Relaxed surfaces of La3AsTe3 (P21/m)

Miller indices refer to the conventional cell with roughly a = 8.9 Å, b = 4.5 Å, c = 12.6 Å, beta = 88.2°. A slab's termination, or an adsorbate's site, needn't be the most stable one. Unless it was free, the lattice is the bulk crystal's, which may come from another functional.

A (001) slab (2 As, 6 La and 6 Te atoms), relaxed in RPBE:
14
Lattice="4.5834 0 0 0 9.1894 0 0 0 25.6192" pbc="T T F"
Te 3.438 3.245 7.922
La 1.146 1.021 8.067
Te 3.438 8.007 8.09
La 3.438 3.329 11.024
As 1.146 1.132 11.21
La 3.438 8.13 11.217
Te 1.146 5.737 11.282
Te 3.438 3.453 14.337
La 1.146 1.059 14.402
As 3.438 8.057 14.409
La 1.146 5.861 14.595
Te 1.146 1.182 17.529
La 3.438 8.168 17.552
Te 1.146 5.944 17.697

A (001) slab with H added as an adsorbate (4 As, 1 H, 12 La and 12 Te atoms), relaxed in RPBE with the first 20 atoms held:
29
Lattice="9.1668 0 0 0 9.1894 0 0 0 25.6192" pbc="T T F"
Te 3.438 3.245 6.672
Te 8.021 3.245 6.672
La 1.146 1.021 6.817
La 5.729 1.021 6.817
Te 3.438 8.007 6.84
Te 8.021 8.007 6.84
La 3.438 3.329 9.774
La 8.021 3.329 9.774
As 1.146 1.132 9.96
As 5.729 1.132 9.96
Te 1.146 5.737 10.032
Te 5.729 5.737 10.032
La 3.438 8.13 9.967
La 8.021 8.13 9.967
Te 3.438 3.453 13.087
Te 8.021 3.453 13.087
La 1.146 1.059 13.152
La 5.729 1.059 13.152
As 3.438 8.057 13.159
As 8.021 8.057 13.159
La 1.146 5.866 13.23
La 5.729 5.837 13.276
La 3.56 8.169 16.219
La 7.892 8.168 16.218
Te 1.141 1.001 16.373
Te 5.729 1.213 16.351
Te 5.728 5.879 16.453
Te 1.142 5.951 16.646
H 1.147 4.271 16.728

A (001) slab with H added as an adsorbate (4 As, 1 H, 12 La and 12 Te atoms), relaxed in RPBE with the first 20 atoms held:
29
Lattice="9.1668 0 0 0 9.1894 0 0 0 25.6192" pbc="T T F"
Te 3.438 3.245 6.672
Te 8.021 3.245 6.672
La 1.146 1.021 6.817
La 5.729 1.021 6.817
Te 3.438 8.007 6.84
Te 8.021 8.007 6.84
La 3.438 3.329 9.774
La 8.021 3.329 9.774
As 1.146 1.132 9.96
As 5.729 1.132 9.96
Te 1.146 5.737 10.032
Te 5.729 5.737 10.032
La 3.438 8.13 9.967
La 8.021 8.13 9.967
Te 3.438 3.453 13.087
Te 8.021 3.453 13.087
La 1.146 1.059 13.152
La 5.729 1.059 13.152
As 3.438 8.057 13.159
As 8.021 8.057 13.159
La 5.73 5.844 13.272
La 1.147 5.86 13.294
La 3.534 8.113 16.206
La 7.918 8.114 16.208
Te 5.726 1.188 16.332
Te 1.149 1.307 16.55
Te 5.727 5.886 16.455
Te 1.143 6.022 16.49
H 1.155 8.81 17.017

A (001) slab with H added as an adsorbate (4 As, 1 H, 12 La and 12 Te atoms), relaxed in RPBE with the first 20 atoms held:
29
Lattice="9.1668 0 0 0 9.1894 0 0 0 25.6192" pbc="T T F"
Te 3.438 3.245 6.672
Te 8.021 3.245 6.672
La 1.146 1.021 6.817
La 5.729 1.021 6.817
Te 3.438 8.007 6.84
Te 8.021 8.007 6.84
La 3.438 3.329 9.774
La 8.021 3.329 9.774
As 1.146 1.132 9.96
As 5.729 1.132 9.96
Te 1.146 5.737 10.032
Te 5.729 5.737 10.032
La 3.438 8.13 9.967
La 8.021 8.13 9.967
Te 3.438 3.453 13.087
Te 8.021 3.453 13.087
La 1.146 1.059 13.152
La 5.729 1.059 13.152
As 3.438 8.057 13.159
As 8.021 8.057 13.159
La 1.145 5.854 13.227
La 5.717 5.842 13.291
La 3.485 8.157 16.238
La 7.986 8.193 16.206
Te 5.716 1.153 16.34
Te 1.171 1.081 16.352
Te 5.766 5.924 16.483
Te 1.245 5.619 16.562
H 8.733 5.742 16.907

A (001) slab with H added as an adsorbate (4 As, 1 H, 12 La and 12 Te atoms, net moment 0.2 μB), relaxed in RPBE with the first 20 atoms held:
29
Lattice="9.1668 0 0 0 9.1894 0 0 0 25.6192" pbc="T T F"
Te 3.438 3.245 6.672
Te 8.021 3.245 6.672
La 1.146 1.021 6.817
La 5.729 1.021 6.817
Te 3.438 8.007 6.84
Te 8.021 8.007 6.84
La 3.438 3.329 9.774
La 8.021 3.329 9.774
As 1.146 1.132 9.96
As 5.729 1.132 9.96
Te 1.146 5.737 10.032
Te 5.729 5.737 10.032
La 3.438 8.13 9.967
La 8.021 8.13 9.967
Te 3.438 3.453 13.087
Te 8.021 3.453 13.087
La 1.146 1.059 13.152
La 5.729 1.059 13.152
As 3.438 8.057 13.159
As 8.021 8.057 13.159
La 1.092 5.826 13.344
La 5.783 5.826 13.344
H 3.428 0.196 14.138
Te 1.162 1.148 16.299
Te 5.714 1.148 16.299
La 8.021 8.139 16.271
La 3.438 8.125 16.399
Te 1.151 5.918 16.463
Te 5.725 5.917 16.462

A (001) slab with OH added as an adsorbate (4 As, 1 H, 12 La, 1 O and 12 Te atoms, net moment 0.9 μB), relaxed in RPBE with the first 20 atoms held:
30
Lattice="9.1668 0 0 0 9.1894 0 0 0 25.6192" pbc="T T F"
Te 3.438 3.245 6.672
Te 8.021 3.245 6.672
La 1.146 1.021 6.817
La 5.729 1.021 6.817
Te 3.438 8.007 6.84
Te 8.021 8.007 6.84
La 3.438 3.329 9.774
La 8.021 3.329 9.774
As 1.146 1.132 9.96
As 5.729 1.132 9.96
Te 1.146 5.737 10.032
Te 5.729 5.737 10.032
La 3.438 8.13 9.967
La 8.021 8.13 9.967
Te 3.438 3.453 13.087
Te 8.021 3.453 13.087
La 1.146 1.059 13.152
La 5.729 1.059 13.152
As 3.438 8.057 13.159
As 8.021 8.057 13.159
La 1.19 5.912 13.352
La 5.684 5.912 13.353
Te 1.075 1.226 16.306
Te 5.803 1.231 16.304
La 8.018 8.166 16.324
Te 1.073 5.904 16.486
Te 5.805 5.9 16.485
La 3.443 8.186 16.9
O 3.46 8.283 18.994
H 3.496 8.385 19.954

A (001) slab with OH added as an adsorbate (4 As, 1 H, 12 La, 1 O and 12 Te atoms, net moment 0.5 μB), relaxed in RPBE with the first 20 atoms held:
30
Lattice="9.1668 0 0 0 9.1894 0 0 0 25.6192" pbc="T T F"
Te 3.438 3.245 6.672
Te 8.021 3.245 6.672
La 1.146 1.021 6.817
La 5.729 1.021 6.817
Te 3.438 8.007 6.84
Te 8.021 8.007 6.84
La 3.438 3.329 9.774
La 8.021 3.329 9.774
As 1.146 1.132 9.96
As 5.729 1.132 9.96
Te 1.146 5.737 10.032
Te 5.729 5.737 10.032
La 3.438 8.13 9.967
La 8.021 8.13 9.967
Te 3.438 3.453 13.087
Te 8.021 3.453 13.087
La 1.146 1.059 13.152
La 5.729 1.059 13.152
As 3.438 8.057 13.159
As 8.021 8.057 13.159
La 1.169 5.852 13.258
La 5.733 5.837 13.541
O 7.07 5.859 15.598
H 7.509 5.015 15.802
La 8.03 7.949 16.203
La 3.287 8.376 16.24
Te 0.915 1.161 16.35
Te 5.822 0.982 16.373
Te 1.312 5.728 16.524
Te 4.277 5.447 16.618

A (001) slab (4 As, 12 La and 12 Te atoms), relaxed in RPBE with the first 20 atoms held:
28
Lattice="9.1668 0 0 0 9.1894 0 0 0 25.6192" pbc="T T F"
Te 3.438 3.245 6.672
Te 8.021 3.245 6.672
La 1.146 1.021 6.817
La 5.729 1.021 6.817
Te 3.438 8.007 6.84
Te 8.021 8.007 6.84
La 3.438 3.329 9.774
La 8.021 3.329 9.774
As 1.146 1.132 9.96
As 5.729 1.132 9.96
Te 1.146 5.737 10.032
Te 5.729 5.737 10.032
La 3.438 8.13 9.967
La 8.021 8.13 9.967
Te 3.438 3.453 13.087
Te 8.021 3.453 13.087
La 1.146 1.059 13.152
La 5.729 1.059 13.152
As 3.438 8.057 13.159
As 8.021 8.057 13.159
La 1.145 5.862 13.348
La 5.73 5.861 13.349
Te 1.148 1.19 16.28
Te 5.727 1.188 16.279
La 3.438 8.172 16.303
La 8.022 8.177 16.303
Te 1.144 5.951 16.452
Te 5.732 5.952 16.453
